Relaxed surfaces of CuMnSe2 (I-42d)

Miller indices refer to the conventional cell with roughly a = 5.6 Å, c = 11.3 Å. A slab's termination, or an adsorbate's site, needn't be the most stable one. Unless it was free, the lattice is the bulk crystal's, which may come from another functional.

A (112) slab (8 Cu, 8 Mn and 16 Se atoms, net moment 32 μB), relaxed in r2SCAN with the first 16 atoms held:
32
Lattice="6.9026 0 0 0 7.927 0 0 0 24.869" pbc="T T F"
Se 4.676 3.911 10.385
Se 1.224 5.998 10.385
Se 4.615 0.052 10.471
Se 1.164 1.929 10.471
Cu 2.351 0 11.239
Cu 5.802 1.982 11.239
Mn 2.351 3.963 11.239
Mn 5.802 5.945 11.239
Se 5.851 2.034 13.63
Se 2.4 7.875 13.63
Se 2.339 4.016 13.716
Se 5.791 5.893 13.716
Mn 0.075 0 14.484
Mn 3.526 1.982 14.484
Cu 0.075 3.963 14.484
Cu 3.526 5.945 14.484
Se 3.491 2.021 7.285
Se 0.048 3.983 7.333
Se 3.5 5.925 7.333
Se 0.04 7.888 7.285
Mn 1.171 1.989 8.001
Cu 4.67 3.972 7.97
Cu 1.219 5.937 7.97
Mn 4.622 7.92 8.001
Mn 4.846 4.125 16.099
Mn 1.395 5.784 16.099
Cu 4.827 0.07 16.71
Cu 1.376 1.912 16.71
Se 3.685 2.073 16.984
Se 0.186 3.879 17.037
Se 3.637 6.03 17.037
Se 0.234 7.835 16.984

A (111) slab (12 Cu, 12 Mn and 24 Se atoms, net moment 48 μB), relaxed in r2SCAN with the first 20 atoms held:
48
Lattice="7.927 0 0 -3.9635 11.9772 0 0 0 25.0825" pbc="T T F"
Cu 0 6.644 10.462
Mn 3.963 6.644 10.462
Se 4.016 2.006 10.88
Se -0.052 1.972 10.979
Mn 1.982 3.322 11.397
Cu 5.945 3.322 11.397
Se -2.034 10.661 11.815
Se 2.034 10.627 11.914
Cu 0 0 12.332
Mn 3.963 0 12.332
Se 0.052 7.339 12.75
Se 3.911 7.304 12.849
Mn -1.982 8.655 13.267
Cu 1.982 8.655 13.267
Se 5.893 4.017 13.685
Se 2.034 3.982 13.784
Mn 0 5.333 14.202
Cu 3.963 5.333 14.202
Se 0.052 0.695 14.62
Se 3.911 0.66 14.719
Se 3.862 3.249 7.15
Se -0.196 3.14 7.301
Cu 1.855 3.785 8.141
Se 5.85 0.008 8.247
Se -1.966 11.826 8.208
Cu 3.814 1.289 8.494
Mn 0.055 1.131 8.621
Mn 5.681 3.237 8.722
Se 3.972 8.622 9.031
Se -0.017 8.658 9.218
Cu -2.007 9.867 9.539
Mn 1.982 9.912 9.529
Se 1.925 5.321 9.934
Se 5.99 5.31 10.044
Mn 3.736 10.285 14.397
Mn 5.985 1.988 15.17
Cu -0.153 10.374 15.221
Cu 1.938 1.998 15.3
Mn 2.134 6.96 15.396
Se -2.188 9.364 15.652
Se 1.876 9.372 15.697
Cu -1.914 7.072 15.988
Mn 3.722 3.631 16.493
Se 4.026 6.039 16.638
Se 0.091 6.06 16.583
Cu -0.061 3.748 17.048
Se 5.811 2.772 17.472
Se 1.864 2.594 17.586

A (110) slab (6 Cu, 6 Mn and 12 Se atoms, net moment 24 μB), relaxed in r2SCAN:
24
Lattice="6.9026 0 0 -2.3508 6.4899 0 0 0 24.2936" pbc="T T F"
Se 3.611 2.495 7.069
Se -0.88 5.78 7.248
Cu 5.474 3.616 7.84
Mn 3.083 0.674 8.548
Cu 2.35 3.177 8.941
Se 0.088 2.367 9.142
Mn -2.295 6.363 9.126
Se 2.333 5.497 9.287
Se 3.386 2.191 10.981
Mn 5.751 3.017 11.199
Se -1.196 5.519 11.206
Cu 1.084 6.269 11.18
Mn 2.3 3.017 13.095
Se 2.256 5.519 13.088
Cu 4.535 6.269 13.113
Se -0.065 2.191 13.312
Se -1.118 5.497 15.006
Se 3.54 2.367 15.152
Mn 1.156 6.363 15.167
Cu -1.101 3.177 15.352
Mn 6.534 0.674 15.746
Cu 2.023 3.616 16.454
Se 2.571 5.78 17.045
Se 0.159 2.495 17.225

A (100) slab (8 Cu, 8 Mn and 16 Se atoms, net moment 32 μB), relaxed in r2SCAN:
32
Lattice="5.6052 0 0 0 11.3024 0 0 0 25.4905" pbc="T T F"
Se 1.306 1.458 8.371
Se 4.413 4.518 8.493
Se 1.259 6.967 8.517
Se 4.241 9.928 8.453
Cu 2.673 3.157 9.058
Mn 2.766 8.42 9.555
Mn 2.878 0.208 9.789
Mn 5.563 2.879 9.837
Cu 2.771 5.65 9.84
Cu 5.594 8.505 9.85
Se 1.394 9.935 11.23
Se 1.528 4.178 11.313
Se 4.149 7.114 11.279
Se 4.298 1.449 11.406
Mn 5.583 5.56 12.646
Cu 0.056 0.025 12.743
Cu 2.858 2.801 12.747
Mn 2.78 8.568 12.845
Se 1.495 1.377 14.085
Se 1.347 7.014 14.211
Se 4.331 9.95 14.178
Se 4.197 4.193 14.26
Cu 2.792 5.623 15.64
Cu 5.574 8.478 15.65
Mn 0.076 2.618 15.702
Mn 2.76 11.249 15.653
Mn 5.568 5.708 15.936
Cu 5.476 10.971 16.432
Se 1.438 4.2 17.037
Se 4.061 7.161 16.973
Se 1.61 9.61 16.998
Se 4.109 1.367 17.119
